Relaxed surfaces of Y4AsS2 (Cmcm)

Miller indices refer to the conventional cell with roughly a = 4.0 Å, b = 12.8 Å, c = 13.2 Å. A slab's termination, or an adsorbate's site, needn't be the most stable one. Unless it was free, the lattice is the bulk crystal's, which may come from another functional.

A (001) slab (4 As, 8 S and 16 Y atoms), relaxed in r2SCAN with the first 8 atoms held:
28
Lattice="3.9268 0 0 0 12.743 0 0 0 28.4538" pbc="T T F"
Y 1.963 2.894 12.524
Y 0 9.266 12.524
As 0 1.385 14.227
Y 0 5.661 14.227
As 1.963 7.757 14.227
Y 1.963 12.033 14.227
Y 1.963 2.894 15.93
Y 0 9.266 15.93
Y 0 7.097 7.699
As 1.963 5.198 8.198
Y 0 3.497 9.338
Y 1.963 9.855 9.299
S 1.963 1.658 9.974
S 0 8.149 10.127
Y 1.963 6.394 10.89
Y 0 0.156 11.204
S 0 4.65 11.732
S 1.963 11.027 11.723
S 0 4.655 16.731
S 1.963 11.021 16.722
Y 1.963 6.528 17.249
Y 0 0.023 17.564
S 1.963 1.778 18.326
S 0 8.03 18.48
Y 1.963 9.869 19.116
Y 0 3.484 19.155
As 0 11.57 20.256
Y 1.963 0.726 20.755

A (001) slab (2 As, 4 S and 8 Y atoms), relaxed in r2SCAN with the first 6 atoms held:
14
Lattice="3.9268 0 0 1.9634 6.3715 0 0 0 26.751" pbc="T T F"
Y 3.927 3.477 10.821
Y 1.963 0.71 12.524
As 1.963 4.986 12.524
Y 3.927 3.477 14.227
S 1.963 1.727 14.998
Y 0 0 15.813
Y 1.963 2.838 7.727
S 3.927 4.63 8.262
Y 1.963 6.283 9.31
S 1.963 1.697 10.075
S 3.927 4.617 16.633
Y 1.963 2.84 17.474
As 3.927 1.142 18.568
Y 3.927 5.632 19.071

A (023) slab (12 As, 24 S and 48 Y atoms), relaxed in r2SCAN with the first 30 atoms held:
84
Lattice="3.9268 0 0 0 46.4064 0 0 0 26.136" pbc="T T F"
Y 1.963 1.52 11.262
Y 0 24.724 11.262
Y 0 4.804 11.597
Y 1.963 28.007 11.597
Y 1.963 8.048 11.762
Y 0 31.251 11.762
Y 1.963 11.983 12.403
Y 0 35.186 12.403
S 0 13.862 12.76
S 1.963 37.065 12.76
S 0 2.481 12.912
S 1.963 25.684 12.912
As 0 9.774 12.95
As 1.963 32.978 12.95
Y 1.963 15.746 13.068
Y 0 38.949 13.068
S 1.963 5.808 13.224
As 0 21.718 13.186
S 0 29.011 13.224
As 1.963 44.921 13.186
S 0 17.631 13.376
S 1.963 40.834 13.376
Y 1.963 19.51 13.733
Y 0 42.713 13.733
Y 0 0.241 14.374
Y 1.963 23.444 14.374
Y 1.963 3.486 14.539
Y 0 26.689 14.539
Y 0 6.769 14.874
Y 1.963 29.972 14.874
Y 0 43.096 7.522
Y 1.963 46.002 7.897
Y 0 22.902 8.037
Y 0 2.807 8.195
Y 1.963 25.953 8.24
Y 0 6.705 8.879
Y 1.963 29.919 8.879
S 1.963 8.584 8.977
S 0 31.795 8.971
S 0 20.491 9.209
S 1.963 43.635 9.28
As 1.963 4.413 9.493
As 0 27.655 9.468
S 0 0.568 9.587
S 1.963 12.305 9.63
S 0 35.504 9.634
S 1.963 23.723 9.669
Y 0 10.341 9.889
Y 1.963 33.541 9.892
Y 0 14.206 10.109
As 1.963 16.234 10.132
Y 1.963 37.41 10.108
As 0 39.447 10.071
Y 0 18.182 10.655
Y 1.963 41.334 10.728
Y 1.963 21.378 10.89
Y 0 44.633 10.889
Y 1.963 10.114 15.246
Y 0 33.266 15.247
Y 1.963 36.565 15.408
Y 0 13.311 15.481
As 1.963 15.258 16.004
Y 0 17.286 16.027
Y 1.963 40.489 16.028
As 0 38.452 16.065
Y 0 21.152 16.247
Y 1.963 44.358 16.244
S 1.963 7.77 16.467
S 1.963 19.187 16.506
S 0 30.924 16.549
S 0 42.395 16.502
As 1.963 27.08 16.643
As 0 3.837 16.668
S 0 11.002 16.927
S 1.963 34.264 16.856
S 1.963 22.909 17.159
S 0 46.104 17.165
Y 1.963 1.574 17.257
Y 0 24.787 17.257
Y 1.963 5.54 17.896
Y 0 28.685 17.941
Y 0 8.591 18.099
Y 1.963 31.897 18.239
Y 0 34.803 18.614

A (012) slab (8 As, 16 S and 32 Y atoms), relaxed in r2SCAN with the first 26 atoms held:
56
Lattice="3.9268 0 0 0 28.6803 0 0 0 26.8785" pbc="T T F"
As 0 5.568 11.343
Y 1.963 20.508 11.652
Y 1.963 24.492 11.792
Y 0 17.269 11.897
S 0 26.401 11.91
S 0 1.538 12.046
Y 1.963 13.969 11.978
Y 1.963 28.309 11.978
Y 0 10.67 12.06
Y 1.963 3.446 12.164
Y 1.963 7.43 12.304
As 0 22.37 12.613
S 1.963 18.47 13.384
S 0 15.13 13.494
As 1.963 11.23 14.265
Y 0 26.17 14.575
Y 0 1.474 14.715
S 1.963 3.382 14.832
Y 1.963 22.93 14.819
Y 0 5.291 14.9
Y 0 19.631 14.9
S 1.963 7.199 14.968
Y 1.963 16.332 14.982
Y 0 9.108 15.086
Y 0 13.092 15.226
As 1.963 28.032 15.536
S 0 3.914 7.699
Y 0 14.839 8.794
S 1.963 20.694 8.82
Y 1.963 11.613 8.938
Y 1.963 5.013 9.036
Y 0 18.817 8.963
S 1.963 24.474 8.998
As 1.963 28.449 9.04
Y 0 8.326 9.102
Y 0 1.772 9.295
Y 0 26.426 9.251
Y 0 22.554 9.505
As 1.963 16.625 9.845
S 0 12.786 10.452
S 1.963 9.473 10.583
S 0 24.127 16.295
S 1.963 20.814 16.426
As 0 16.975 17.033
Y 1.963 11.046 17.374
Y 1.963 3.148 17.583
Y 1.963 7.174 17.627
As 0 5.152 17.838
Y 1.963 25.274 17.777
Y 0 28.587 17.842
S 0 9.126 17.88
Y 1.963 14.783 17.915
Y 0 21.988 17.94
S 0 12.906 18.059
Y 1.963 18.761 18.084
S 1.963 1.006 19.179

A (130) slab (8 As, 16 S and 32 Y atoms), relaxed in r2SCAN with the first 24 atoms held:
56
Lattice="8.677 0 0 0 13.1538 0 0 0 25.8694" pbc="T T F"
Y 5.899 8.163 10.97
Y 5.899 11.568 10.97
S 3.281 7.392 11.224
S 3.281 12.339 11.224
Y 0.68 0 11.493
Y 0.68 6.577 11.493
S 6.756 0.815 11.762
S 6.756 5.762 11.762
Y 4.138 1.586 12.016
Y 4.138 4.991 12.016
As 1.697 3.288 12.433
Y 7.503 3.288 12.453
As 5.674 9.865 13.436
Y 8.546 9.865 13.417
Y 3.233 8.163 13.853
Y 3.233 11.568 13.853
S 0.616 7.392 14.107
S 0.616 12.339 14.107
Y 6.692 0 14.376
Y 6.692 6.577 14.376
S 4.09 0.815 14.646
S 4.09 5.762 14.646
Y 1.473 1.586 14.9
Y 1.473 4.991 14.9
As 2.257 9.865 7.677
Y 5.079 9.865 7.813
S 5.862 7.336 8.175
S 5.862 12.395 8.175
Y 8.516 8.232 8.281
Y 8.516 11.498 8.281
S 0.699 0.859 8.69
S 0.699 5.718 8.69
Y 3.273 6.607 8.739
Y 3.273 13.124 8.739
Y 6.774 1.549 9.221
Y 6.774 5.028 9.221
As 4.318 3.288 9.365
Y 1.419 3.288 9.604
Y 2.554 9.865 10.541
As 8.347 9.865 10.629
As 7.701 3.288 15.24
Y 4.818 3.288 15.328
Y 5.953 9.865 16.265
As 3.053 9.865 16.504
Y 0.598 8.126 16.648
Y 0.598 11.605 16.648
Y 4.098 0.03 17.13
Y 4.098 6.547 17.13
S 6.673 7.436 17.179
S 6.673 12.295 17.179
Y 7.533 1.655 17.588
Y 7.533 4.922 17.588
S 1.51 0.759 17.695
S 1.51 5.818 17.695
Y 2.293 3.288 18.056
As 5.115 3.288 18.192
